Relaxed surfaces of HgMoO4 (C2/c)

Miller indices refer to the conventional cell with roughly a = 11.3 Å, b = 6.1 Å, c = 5.2 Å, beta = 112.3°. A slab's termination, or an adsorbate's site, needn't be the most stable one. Unless it was free, the lattice is the bulk crystal's, which may come from another functional.

A (111) slab with H2O added as an adsorbate (2 H, 6 Hg, 6 Mo and 25 O atoms), relaxed in r2SCAN+U with the first 11 atoms held:
39
Lattice="6.4235 0 0 -1.2487 7.8977 0 0 0 24.0074" pbc="T T F"
O 5.43 3.237 5.956
O 2.66 6.649 6.668
O -0.96 6.349 6.804
O 0.099 1.049 7.389
Hg 2.136 1.066 7.535
Hg 1.53 5.164 7.468
Mo 4.199 7.283 7.478
O 4.177 1.181 7.598
Mo 5.255 2.862 7.586
O 3.94 3.858 8.117
O 0.45 3.661 8.305
O 4.105 6.836 9.141
O 0.885 6.932 9.377
O 5.552 2.306 9.843
O 1.988 1.95 9.976
Mo 0.769 3.031 10.53
O 1.818 4.647 10.557
Hg 3.857 4.732 10.673
Hg 4.514 0.811 10.795
O -0.533 4.858 10.875
Mo 0.523 6.46 11.004
O -0.715 7.55 11.496
O 2.178 7.235 11.741
O 0.538 2.617 12.19
O 3.523 2.749 12.322
O 0.877 5.863 13.066
O 3.608 5.55 13.278
O 4.796 0.509 13.533
Mo 2.525 6.73 13.85
Hg 0.408 0.544 13.967
Mo 3.498 2.27 13.973
Hg -0.159 4.369 14.01
O 2.466 0.584 14.174
O 2.232 3.154 14.716
O 5.038 2.906 14.767
O 1.501 5.958 15.34
O 3.725 7.015 15.465
H 3.843 6.184 15.945
H 1.816 6.287 16.189

A (111) slab with H2O added as an adsorbate (2 H, 6 Hg, 6 Mo and 25 O atoms), relaxed in r2SCAN+U with the first 11 atoms held:
39
Lattice="6.4235 0 0 -1.2487 7.8977 0 0 0 24.0074" pbc="T T F"
O 5.43 3.237 5.956
O 2.66 6.649 6.668
O -0.96 6.349 6.804
O 0.099 1.049 7.389
Hg 2.136 1.066 7.535
Hg 1.53 5.164 7.468
Mo 4.199 7.283 7.478
O 4.177 1.181 7.598
Mo 5.255 2.862 7.586
O 3.94 3.858 8.117
O 0.45 3.661 8.305
O 4.09 6.831 9.137
O 0.773 6.901 9.286
O 5.557 2.314 9.86
O 2.007 1.972 9.991
Mo 0.768 3.037 10.544
O 1.828 4.66 10.586
Hg 4.468 0.844 10.782
Hg 3.868 4.731 10.752
O -0.515 4.843 10.9
Mo 0.541 6.465 10.938
O -0.699 7.531 11.477
O 2.172 7.201 11.639
O 0.561 2.615 12.202
O 3.688 2.696 12.477
O 0.855 5.864 13.177
O 3.76 5.626 13.404
O 4.801 0.432 13.792
Hg 0.403 0.56 13.88
Mo 2.477 6.687 13.854
O 2.421 0.607 14.008
Hg -0.209 4.354 14.032
Mo 3.494 2.264 14.143
O 2.241 3.274 14.713
O 5.104 2.897 14.881
O 2.298 6.482 15.54
H 3.565 0.324 16.281
O 3.595 1.299 16.329
H 4.449 1.542 16.701

A (111) slab with NH3 added as an adsorbate (3 H, 6 Hg, 6 Mo, 1 N and 24 O atoms), relaxed in r2SCAN+U with the first 11 atoms held:
40
Lattice="6.4235 0 0 -1.2487 7.8977 0 0 0 24.0074" pbc="T T F"
O 5.43 3.237 5.956
O 2.66 6.649 6.668
O -0.96 6.349 6.804
O 0.099 1.049 7.389
Hg 2.136 1.066 7.535
Hg 1.53 5.164 7.468
Mo 4.199 7.283 7.478
O 4.177 1.181 7.598
Mo 5.255 2.862 7.586
O 3.94 3.858 8.117
O 0.45 3.661 8.305
O 4.096 6.829 9.138
O 0.78 6.908 9.302
O 5.55 2.318 9.856
O 1.981 1.966 10.003
Mo 0.756 3.041 10.56
O 1.83 4.655 10.583
Hg 3.871 4.742 10.741
Hg 4.487 0.82 10.752
O -0.512 4.849 10.894
Mo 0.558 6.46 10.953
O -0.673 7.529 11.516
O 2.199 7.197 11.638
O 0.524 2.617 12.219
O 3.594 2.703 12.377
O 0.918 5.817 13.154
O 3.824 5.637 13.392
O 4.772 0.424 13.811
Hg 0.387 0.548 13.896
Mo 2.488 6.631 13.864
Mo 3.459 2.221 14.029
O 2.418 0.543 14.106
Hg -0.225 4.34 14.147
O 2.186 3.151 14.723
O 4.966 2.783 14.882
O 2.326 6.33 15.536
N -0.511 5.534 16.281
H 5.041 6.052 16.296
H 0.287 6.152 16.403
H -0.527 4.862 17.037

A (111) slab with NH3 added as an adsorbate (3 H, 6 Hg, 6 Mo, 1 N and 24 O atoms), relaxed in r2SCAN+U with the first 11 atoms held:
40
Lattice="6.4235 0 0 -1.2487 7.8977 0 0 0 24.0074" pbc="T T F"
O 5.43 3.237 5.956
O 2.66 6.649 6.668
O -0.96 6.349 6.804
O 0.099 1.049 7.389
Hg 2.136 1.066 7.535
Hg 1.53 5.164 7.468
Mo 4.199 7.283 7.478
O 4.177 1.181 7.598
Mo 5.255 2.862 7.586
O 3.94 3.858 8.117
O 0.45 3.661 8.305
O 4.094 6.829 9.139
O 0.763 6.911 9.304
O 5.562 2.305 9.859
O 2.006 1.966 9.98
Mo 0.775 3.032 10.542
O 1.832 4.659 10.58
Hg 3.873 4.751 10.74
Hg 4.504 0.801 10.768
O -0.51 4.845 10.915
Mo 0.551 6.468 10.958
O -0.677 7.529 11.53
O 2.191 7.185 11.656
O 0.573 2.607 12.2
O 3.637 2.706 12.364
O 0.874 5.835 13.2
O 3.796 5.654 13.435
O 4.784 0.426 13.858
Mo 2.476 6.663 13.915
Hg 0.419 0.481 14.048
Mo 3.547 2.212 14.014
Hg -0.176 4.288 14.003
O 2.48 0.573 14.091
O 5.116 2.811 14.825
O 2.317 3.149 14.757
O 2.276 6.327 15.573
H 4.906 6.22 16.238
N -0.812 6.949 16.21
H 0.115 6.541 16.301
H -0.969 7.548 17.011

A (111) slab with NH3 added as an adsorbate (3 H, 6 Hg, 6 Mo, 1 N and 24 O atoms), relaxed in r2SCAN+U with the first 11 atoms held:
40
Lattice="6.4235 0 0 -1.2487 7.8977 0 0 0 24.0074" pbc="T T F"
O 5.43 3.237 5.956
O 2.66 6.649 6.668
O -0.96 6.349 6.804
O 0.099 1.049 7.389
Hg 2.136 1.066 7.535
Hg 1.53 5.164 7.468
Mo 4.199 7.283 7.478
O 4.177 1.181 7.598
Mo 5.255 2.862 7.586
O 3.94 3.858 8.117
O 0.45 3.661 8.305
O 4.09 6.83 9.137
O 0.777 6.9 9.284
O 5.557 2.312 9.857
O 2.008 1.972 9.988
Mo 0.767 3.035 10.542
O 1.828 4.658 10.586
Hg 4.458 0.846 10.776
Hg 3.866 4.73 10.754
O -0.518 4.841 10.895
Mo 0.54 6.466 10.937
O -0.701 7.533 11.475
O 2.169 7.206 11.641
O 0.56 2.607 12.199
O 3.705 2.67 12.502
O 0.847 5.853 13.144
O 3.755 5.647 13.396
O 4.79 0.422 13.88
Hg 0.396 0.54 13.882
Mo 2.45 6.675 13.867
O 2.415 0.579 14.008
Hg -0.223 4.359 14.002
Mo 3.505 2.244 14.173
O 2.224 3.226 14.748
O 5.102 2.929 14.895
O 2.225 6.368 15.528
H 3.457 0.337 16.443
N 3.596 1.346 16.415
H 4.505 1.572 16.8
H 2.891 1.794 16.988

A (111) slab with NH3 added as an adsorbate (3 H, 6 Hg, 6 Mo, 1 N and 24 O atoms), relaxed in r2SCAN+U with the first 11 atoms held:
40
Lattice="6.4235 0 0 -1.2487 7.8977 0 0 0 24.0074" pbc="T T F"
O 5.43 3.237 5.956
O 2.66 6.649 6.668
O -0.96 6.349 6.804
O 0.099 1.049 7.389
Hg 2.136 1.066 7.535
Hg 1.53 5.164 7.468
Mo 4.199 7.283 7.478
O 4.177 1.181 7.598
Mo 5.255 2.862 7.586
O 3.94 3.858 8.117
O 0.45 3.661 8.305
O 4.089 6.831 9.137
O 0.776 6.902 9.286
O 5.558 2.313 9.859
O 2.009 1.973 9.99
Mo 0.769 3.036 10.543
O 1.828 4.66 10.588
Hg 4.461 0.849 10.781
Hg 3.866 4.729 10.755
O -0.517 4.843 10.897
Mo 0.539 6.469 10.939
O -0.703 7.534 11.477
O 2.168 7.21 11.643
O 0.562 2.609 12.201
O 3.701 2.667 12.502
O 0.848 5.856 13.148
O 3.756 5.642 13.392
O 4.791 0.422 13.876
Hg 0.396 0.546 13.888
Mo 2.455 6.674 13.865
O 2.414 0.582 14.02
Hg -0.222 4.358 14.002
Mo 3.502 2.247 14.176
O 2.226 3.233 14.752
O 5.107 2.923 14.891
O 2.24 6.37 15.528
H 3.537 0.333 16.43
N 3.586 1.35 16.415
H 4.449 1.652 16.849
H 2.815 1.719 16.957

A (111) slab (6 Hg, 6 Mo and 24 O atoms), relaxed in r2SCAN+U with the first 11 atoms held:
36
Lattice="6.4235 0 0 -1.2487 7.8977 0 0 0 24.0074" pbc="T T F"
O 5.43 3.237 5.956
O 2.66 6.649 6.668
O -0.96 6.349 6.804
O 0.099 1.049 7.389
Hg 2.136 1.066 7.535
Hg 1.53 5.164 7.468
Mo 4.199 7.283 7.478
O 4.177 1.181 7.598
Mo 5.255 2.862 7.586
O 3.94 3.858 8.117
O 0.45 3.661 8.305
O 4.092 6.828 9.138
O 0.76 6.905 9.3
O 5.559 2.307 9.855
O 2.001 1.973 9.983
Mo 0.767 3.036 10.548
O 1.829 4.66 10.592
Hg 4.489 0.807 10.754
Hg 3.87 4.753 10.753
O -0.512 4.844 10.912
Mo 0.548 6.468 10.955
O -0.685 7.531 11.519
O 2.179 7.197 11.648
O 0.556 2.599 12.203
O 3.645 2.681 12.372
O 0.866 5.84 13.198
O 3.799 5.646 13.388
O 4.811 0.427 13.906
Mo 2.483 6.641 13.917
Hg 0.429 0.539 13.967
Mo 3.542 2.221 14.031
Hg -0.21 4.337 14.039
O 2.466 0.555 14.113
O 2.278 3.149 14.713
O 5.083 2.854 14.839
O 2.307 6.266 15.547
